Relaxed crystal structures

Cd16TeS15 (Im-3m), relaxed in r2SCAN+rVV10:
{"group": "Im-3m", "cell": {"a": 10.943}, "sites": [["Te", "2a", 0, 0, 0], ["S", "6b", 0, 0.5, 0.5], ["S", "24h", 0, 0.2523, 0.2523], ["Cd", "12e", 0.2619, 0, 0], ["Cd", "12d", 0.25, 0, 0.5], ["Cd", "8c", 0.25, 0.25, 0.25]]}

CdS (P63/mmc), relaxed in r2SCAN+rVV10:
{"group": "P6_3/mmc", "cell": {"a": 3.83, "c": 12.679}, "sites": [["Cd", "4f", "1/3", "2/3", 0.1234], ["S", "2a", 0, 0, 0], ["S", "2d", "1/3", "2/3", 0.75]]}

CdS (P63/mmc), relaxed in r2SCAN+rVV10:
{"group": "P6_3/mmc", "cell": {"a": 3.777, "c": 13.086}, "sites": [["S", "4f", "1/3", "2/3", 0.1215], ["Cd", "2a", 0, 0, 0], ["Cd", "2d", "1/3", "2/3", 0.75]]}

CdS (P63/mmc), relaxed in r2SCAN+rVV10:
{"group": "P6_3/mmc", "cell": {"a": 3.82, "c": 44.476}, "sites": [["S", "2a", 0, 0, 0], ["Cd", "4f", "1/3", "2/3", 0.0354], ["S", "4f", "1/3", "2/3", 0.5708], ["Cd", "4e", 0, 0, 0.1062], ["S", "4f", "1/3", "2/3", 0.1415], ["Cd", "4f", "1/3", "2/3", 0.6769], ["S", "4e", 0, 0, 0.2123], ["Cd", "2c", "1/3", "2/3", 0.25]]}

Cd13TeS12 (R-3), relaxed in r2SCAN+rVV10:
{"group": "R-3", "cell": {"a": 13.973, "c": 9.499}, "sites": [["Te", "3a", 0, 0, 0], ["S", "18f", 0.6927, 0.7675, -0.0005], ["S", "18f", 0.1301, 0.1815, 0.3389], ["Cd", "18f", 0.1872, 0.0542, 0.1802], ["Cd", "18f", 0.2309, 0.9206, 0.4995], ["Cd", "3b", 0, 0, 0.5]]}

MgCd8TeS8 (P-31m), relaxed in r2SCAN:
{"group": "P-31m", "cell": {"a": 6.743, "c": 9.533}, "sites": [["Te", "1a", 0, 0, 0], ["S", "2c", "1/3", "2/3", 0], ["Cd", "6k", 0.3549, 0, 0.1748], ["S", "6k", 0.6735, 0, 0.3405], ["Mg", "1b", 0, 0, 0.5], ["Cd", "2d", "1/3", "2/3", 0.5]]}

Mg2Cd14TeS15 (P4/mmm), relaxed in r2SCAN:
{"group": "P4/mmm", "cell": {"a": 7.748, "c": 10.934}, "sites": [["Te", "1a", 0, 0, 0], ["S", "1b", 0, 0, 0.5], ["S", "1c", 0.5, 0.5, 0], ["S", "1d", 0.5, 0.5, 0.5], ["S", "2f", 0, 0.5, 0], ["S", "2e", 0, 0.5, 0.5], ["S", "8r", 0.2573, 0.2573, 0.2528], ["Cd", "2g", 0, 0, 0.2622], ["Mg", "2h", 0.5, 0.5, 0.2591], ["Cd", "4i", 0, 0.5, 0.2499], ["Cd", "4j", 0.2611, 0.2611, 0], ["Cd", "4k", 0.253, 0.253, 0.5]]}

Cd4Te3S (R3m), relaxed in r2SCAN+rVV10:
{"group": "R3m", "cell": {"a": 4.489, "c": 44.071}, "sites": [["Cd", "3a", 0, 0, 0], ["S", "3a", 0, 0, 0.0575], ["Cd", "3a", 0, 0, 0.738], ["Te", "3a", 0, 0, 0.802], ["Cd", "3a", 0, 0, 0.4921], ["Te", "3a", 0, 0, 0.5558], ["Cd", "3a", 0, 0, 0.2461], ["Te", "3a", 0, 0, 0.3098]]}

Cd7Te6S (R3m), relaxed in r2SCAN:
{"group": "R3m", "cell": {"a": 4.57, "c": 78.385}, "sites": [["Cd", "3a", 0, 0, 0], ["S", "3a", 0, 0, 0.0325], ["Cd", "3a", 0, 0, 0.7068], ["Te", "3a", 0, 0, 0.743], ["Cd", "3a", 0, 0, 0.4223], ["Te", "3a", 0, 0, 0.4584], ["Cd", "3a", 0, 0, 0.1378], ["Te", "3a", 0, 0, 0.174], ["Cd", "3a", 0, 0, 0.8534], ["Te", "3a", 0, 0, 0.8895], ["Cd", "3a", 0, 0, 0.5689], ["Te", "3a", 0, 0, 0.6051], ["Cd", "3a", 0, 0, 0.2845], ["Te", "3a", 0, 0, 0.3206]]}

Cd7Te6S (R3m), relaxed in r2SCAN+rVV10:
{"group": "R3m", "cell": {"a": 4.541, "c": 77.928}, "sites": [["Cd", "3a", 0, 0, 0], ["S", "3a", 0, 0, 0.0325], ["Cd", "3a", 0, 0, 0.7066], ["Te", "3a", 0, 0, 0.7429], ["Cd", "3a", 0, 0, 0.4222], ["Te", "3a", 0, 0, 0.4583], ["Cd", "3a", 0, 0, 0.1378], ["Te", "3a", 0, 0, 0.1739], ["Cd", "3a", 0, 0, 0.8533], ["Te", "3a", 0, 0, 0.8894], ["Cd", "3a", 0, 0, 0.5689], ["Te", "3a", 0, 0, 0.605], ["Cd", "3a", 0, 0, 0.2845], ["Te", "3a", 0, 0, 0.3206]]}

Cd6Te5S (P3m1), relaxed in r2SCAN+rVV10:
{"group": "P3m1", "cell": {"a": 4.53, "c": 22.213}, "sites": [["Cd", "1a", 0, 0, 0], ["S", "1a", 0, 0, 0.1141], ["Cd", "1b", "1/3", "2/3", 0.1404], ["Te", "1b", "1/3", "2/3", 0.2676], ["Cd", "1c", "2/3", "1/3", 0.3126], ["Te", "1c", "2/3", "1/3", 0.4392], ["Cd", "1a", 0, 0, 0.4844], ["Te", "1a", 0, 0, 0.611], ["Cd", "1b", "1/3", "2/3", 0.6563], ["Te", "1b", "1/3", "2/3", 0.7829], ["Cd", "1c", "2/3", "1/3", 0.8281], ["Te", "1c", "2/3", "1/3", 0.9547]]}

Cd6Te5S (Cm), relaxed in r2SCAN+rVV10:
{"group": "Cm", "cell": {"a": 7.836, "b": 13.591, "c": 7.835, "beta": 109.33}, "sites": [["S", "2a", 0, 0, 0], ["Te", "4b", 0.0015, 0.3318, -0.0015], ["Te", "2a", 0.4981, 0, 0.5039], ["Te", "4b", 0.003, 0.1624, 0.5028], ["Cd", "2a", 0.1169, 0, 0.3465], ["Cd", "2a", 0.6514, 0, 0.8866], ["Cd", "4b", 0.1192, 0.153, 0.8841], ["Cd", "4b", 0.1254, 0.3327, 0.3777]]}

Cd6Te5S (P-421m), relaxed in r2SCAN+rVV10:
{"group": "P-42_1m", "cell": {"a": 6.409, "c": 19.16}, "sites": [["Te", "2a", 0, 0, 0], ["S", "2c", 0, 0.5, 0.1645], ["Te", "2c", 0, 0.5, 0.8388], ["Te", "4d", 0, 0, 0.3263], ["Te", "2c", 0, 0.5, 0.4959], ["Cd", "4e", 0.229, 0.729, 0.0864], ["Cd", "4e", 0.2582, 0.7582, 0.4131], ["Cd", "4e", 0.2647, 0.7647, 0.7604]]}

Cd6Te5S (P31m), relaxed in r2SCAN+rVV10:
{"group": "P31m", "cell": {"a": 7.828, "c": 7.418}, "sites": [["S", "1a", 0, 0, 0], ["Te", "2b", "1/3", "2/3", -0.0024], ["Te", "3c", 0.3238, 0, 0.4947], ["Cd", "1a", 0, 0, 0.6576], ["Cd", "2b", "1/3", "2/3", 0.6175], ["Cd", "3c", 0.3092, 0, 0.1137]]}
